Relaxed structures: Fm-3m NaF(100) on Fm-3m NaCl(100)

8 cells of NaF(100) on 5 of NaCl(100), with [010] along [01-3]; the film is strained by −3.5% and −3.5% in the plane and +1.4% along its normal. The learned potential PET-MAD placed the film on the substrate, for up to three pairs of terminations. DFT then relaxed up to 6 Å on each side of the interface, with the rest of the substrate held and the rest of the film rigid, and the same atoms of each slab alone.

The interface (35 Cl, 64 F and 99 Na atoms), relaxed in r2SCAN+rVV10:
198
Lattice="3.9255 7.8509 0 -7.8509 3.9255 0 0 0 50.4" pbc="T T F"
Cl -1.96 1.96 7.315
Cl -5.885 5.886 7.315
Cl -1.96 5.886 7.315
Cl 1.966 5.886 7.315
Cl -1.96 9.811 7.315
Na -7.848 3.925 7.421
Na -3.922 3.925 7.421
Na 0.003 3.924 7.421
Na -3.922 7.85 7.421
Na 0.003 7.85 7.421
Na -1.952 1.968 10.129
Na -5.877 5.893 10.129
Na -1.952 5.893 10.129
Na 1.974 5.893 10.129
Na -1.952 9.819 10.129
Cl -7.848 3.925 10.16
Cl -3.923 3.925 10.16
Cl 0.002 3.925 10.16
Cl -3.923 7.85 10.16
Cl 0.003 7.85 10.16
Na 0 0 12.927
Cl -1.963 1.963 12.927
Na -3.926 3.925 12.927
Na 0 3.925 12.927
Cl -5.888 5.888 12.927
Cl -1.963 5.888 12.927
Cl 1.963 5.888 12.927
Na -3.925 7.851 12.927
Na 0 7.851 12.927
Cl -1.963 9.814 12.927
Cl 0 0 15.703
Na -1.963 1.963 15.703
Cl -3.926 3.925 15.703
Cl 0 3.925 15.703
Na -5.888 5.888 15.703
Na -1.963 5.888 15.703
Na 1.963 5.888 15.703
Cl -3.925 7.851 15.703
Cl 0 7.851 15.703
Na -1.963 9.814 15.703
Na 0 0 18.479
Cl -1.963 1.963 18.479
Na -3.926 3.925 18.479
Na 0 3.925 18.479
Cl -5.888 5.888 18.479
Cl -1.963 5.888 18.479
Cl 1.963 5.888 18.479
Na -3.925 7.851 18.479
Na 0 7.851 18.479
Cl -1.963 9.814 18.479
Cl 0.004 3.933 21.197
Na -1.958 9.821 21.21
Cl -0.007 0.011 21.282
Na -1.973 1.966 21.261
Cl -3.915 3.943 21.281
Na -5.885 5.878 21.259
Na -1.961 5.909 21.262
Na 1.98 5.899 21.261
Cl -3.929 7.846 21.272
Cl 0.014 7.851 21.282
Na 0.001 3.94 23.835
Cl -1.957 9.82 23.919
Cl -1.961 2.027 24.065
Na -4.023 3.956 24.09
Cl 1.976 5.848 24.067
Cl -5.934 5.895 24.064
Cl -1.913 5.911 24.072
Na -3.828 7.843 24.061
Na 0.031 7.967 24.097
Na -3.935 11.686 24.099
F -4.756 3.916 26.608
F 0.006 8.738 26.611
Na -1.927 9.833 26.649
F -3.863 10.93 26.605
F -3.013 7.9 26.654
Na -2.823 2.85 26.818
Na -6.718 5.008 26.823
Na -1.054 6.807 26.837
Na -4.947 8.965 26.831
Na -3.881 5.906 26.854
Na 1.998 7.872 26.861
F -0.857 1.95 27.035
F -1.952 4.837 27.042
F 0.936 5.941 27.047
F -5.811 6.973 27.038
Na 0.044 3.944 27.078
F -1.923 9.836 29.033
Na -4.834 3.932 29.113
Na -2.937 7.885 29.116
Na 0.024 8.821 29.125
Na -3.872 10.847 29.127
Na -0.915 1.969 29.247
F -2.912 2.912 29.183
F -6.778 4.919 29.182
F -3.885 5.906 29.19
Na -5.832 6.916 29.25
F -0.992 6.897 29.191
F 2.002 7.872 29.191
F -4.86 8.905 29.189
F 0.041 3.944 29.324
Na -1.936 4.899 29.252
Na 0.994 5.922 29.254
F -0.934 1.975 31.538
Na -2.905 2.95 31.501
F -4.859 3.937 31.486
Na -6.813 4.927 31.502
F -1.93 4.92 31.54
Na -3.885 5.909 31.504
F 1.015 5.917 31.541
F -5.839 6.897 31.539
Na -0.957 6.891 31.504
F -2.911 7.881 31.487
Na 2.003 7.872 31.507
F 0.031 8.846 31.488
Na -4.865 8.868 31.504
Na -1.923 9.835 31.464
F -3.877 10.823 31.488
Na 0.041 3.946 31.56
Na -0.941 1.984 33.831
F -2.904 2.965 33.831
Na -4.867 3.946 33.831
F 0.04 3.946 33.831
F -6.829 4.928 33.831
Na -1.922 4.928 33.831
F -3.885 5.909 33.831
Na 1.022 5.909 33.831
Na -5.848 6.89 33.831
F -0.941 6.89 33.831
Na -2.904 7.872 33.831
F 2.003 7.872 33.831
F -4.867 8.853 33.831
Na 0.04 8.853 33.831
F -1.922 9.835 33.831
Na -3.885 10.816 33.831
F -0.941 1.984 36.134
Na -2.904 2.965 36.134
F -4.867 3.946 36.134
Na 0.04 3.946 36.134
Na -6.829 4.928 36.134
F -1.922 4.928 36.134
Na -3.885 5.909 36.134
F 1.022 5.909 36.134
F -5.848 6.89 36.134
Na -0.941 6.89 36.134
F -2.904 7.872 36.134
Na 2.003 7.872 36.134
Na -4.867 8.853 36.134
F 0.04 8.853 36.134
Na -1.922 9.835 36.134
F -3.885 10.816 36.134
Na -0.941 1.984 38.438
F -2.904 2.965 38.438
Na -4.867 3.946 38.438
F 0.04 3.946 38.438
F -6.829 4.928 38.438
Na -1.922 4.928 38.438
F -3.885 5.909 38.438
Na 1.022 5.909 38.438
Na -5.848 6.89 38.438
F -0.941 6.89 38.438
Na -2.904 7.872 38.438
F 2.003 7.872 38.438
F -4.867 8.853 38.438
Na 0.04 8.853 38.438
F -1.922 9.835 38.438
Na -3.885 10.816 38.438
F -0.933 1.988 40.75
Na -2.898 2.969 40.759
Na 0.046 3.95 40.759
F -4.859 3.951 40.75
Na -6.823 4.931 40.759
F -1.915 4.932 40.75
Na -3.879 5.913 40.759
F 1.029 5.914 40.75
F -5.84 6.895 40.75
Na -0.935 6.894 40.759
F -2.896 7.876 40.75
Na 2.009 7.875 40.759
Na -4.86 8.857 40.759
F 0.048 8.858 40.75
Na -1.916 9.838 40.759
F -3.877 10.82 40.75
Na -0.94 1.982 43.056
F -2.902 2.964 43.101
Na -4.865 3.945 43.056
F 0.042 3.946 43.101
F -6.827 4.927 43.101
Na -1.921 4.926 43.056
F -3.883 5.908 43.101
Na 1.023 5.907 43.056
Na -5.847 6.889 43.056
F -0.939 6.89 43.101
Na -2.903 7.87 43.056
F 2.005 7.871 43.101
F -4.864 8.853 43.101
Na 0.041 8.851 43.056
F -1.92 9.834 43.101
Na -3.884 10.814 43.056

The strained slab of Fm-3m NaF(100) alone (64 F and 64 Na atoms), relaxed in r2SCAN+rVV10:
128
Lattice="3.9255 7.8509 0 -7.8509 3.9255 0 0 0 30.24" pbc="T T F"
F -0.939 1.98 7.008
Na -2.902 2.961 7.025
F -4.865 3.943 7.009
Na 0.042 3.943 7.023
Na -6.827 4.924 7.025
F -1.921 4.924 7.009
Na -3.883 5.905 7.024
F 1.024 5.905 7.008
F -5.846 6.887 7.009
Na -0.939 6.887 7.026
F -2.902 7.868 7.009
Na 2.005 7.868 7.026
Na -4.865 8.85 7.023
F 0.042 8.849 7.011
Na -1.92 9.831 7.028
F -3.883 10.812 7.01
Na -0.94 1.981 9.335
F -2.903 2.962 9.341
Na -4.865 3.944 9.336
F 0.041 3.944 9.34
F -6.828 4.925 9.34
Na -1.922 4.925 9.337
F -3.884 5.907 9.34
Na 1.023 5.906 9.334
Na -5.847 6.888 9.336
F -0.94 6.887 9.34
Na -2.903 7.869 9.333
F 2.004 7.869 9.341
Na 0.042 8.85 9.338
F -4.865 8.85 9.34
F -1.921 9.832 9.341
Na -3.884 10.813 9.337
F -0.941 1.982 11.658
Na -2.903 2.963 11.658
F -4.866 3.945 11.658
Na 0.041 3.945 11.658
Na -6.829 4.926 11.657
F -1.922 4.926 11.659
Na -3.885 5.908 11.658
F 1.022 5.907 11.658
F -5.848 6.889 11.659
Na -0.941 6.888 11.657
F -2.903 7.87 11.658
Na 2.004 7.87 11.658
Na -4.866 8.851 11.658
F 0.041 8.851 11.659
Na -1.921 9.833 11.658
F -3.884 10.814 11.659
Na -0.941 1.982 13.977
F -2.904 2.964 13.977
Na -4.866 3.945 13.977
F 0.041 3.945 13.977
F -6.829 4.927 13.977
Na -1.922 4.927 13.977
F -3.885 5.908 13.977
Na 1.022 5.908 13.977
Na -5.848 6.889 13.977
F -0.941 6.889 13.977
Na -2.904 7.871 13.977
F 2.003 7.871 13.977
F -4.866 8.852 13.977
Na 0.041 8.852 13.977
F -1.922 9.834 13.977
Na -3.885 10.815 13.977
F -0.941 1.982 16.28
Na -2.904 2.964 16.28
F -4.866 3.945 16.28
Na 0.041 3.945 16.28
Na -6.829 4.927 16.28
F -1.922 4.927 16.28
Na -3.885 5.908 16.28
F 1.022 5.908 16.28
F -5.848 6.889 16.28
Na -0.941 6.889 16.28
F -2.904 7.871 16.28
Na 2.003 7.871 16.28
Na -4.866 8.852 16.28
F 0.041 8.852 16.28
Na -1.922 9.834 16.28
F -3.885 10.815 16.28
Na -0.941 1.982 18.584
F -2.904 2.964 18.584
Na -4.866 3.945 18.584
F 0.041 3.945 18.584
F -6.829 4.927 18.584
Na -1.922 4.927 18.584
F -3.885 5.908 18.584
Na 1.022 5.908 18.584
Na -5.848 6.889 18.584
F -0.941 6.889 18.584
Na -2.904 7.871 18.584
F 2.003 7.871 18.584
F -4.866 8.852 18.584
Na 0.041 8.852 18.584
F -1.922 9.834 18.584
Na -3.885 10.815 18.584
F -0.933 1.987 20.896
Na -2.897 2.968 20.905
F -4.859 3.95 20.896
Na 0.047 3.949 20.905
Na -6.823 4.93 20.905
F -1.915 4.931 20.896
Na -3.879 5.912 20.905
F 1.03 5.913 20.896
F -5.84 6.894 20.896
Na -0.935 6.893 20.905
F -2.896 7.875 20.896
Na 2.01 7.874 20.905
Na -4.86 8.856 20.905
F 0.048 8.857 20.896
Na -1.916 9.837 20.905
F -3.877 10.819 20.896
Na -0.94 1.981 23.202
F -2.901 2.963 23.247
Na -4.865 3.944 23.202
F 0.043 3.945 23.247
F -6.827 4.926 23.247
Na -1.921 4.925 23.202
F -3.883 5.907 23.247
Na 1.023 5.906 23.202
Na -5.846 6.888 23.202
F -0.939 6.889 23.247
Na -2.902 7.869 23.202
F 2.005 7.87 23.247
F -4.864 8.852 23.247
Na 0.042 8.85 23.202
F -1.92 9.833 23.247
Na -3.884 10.813 23.202
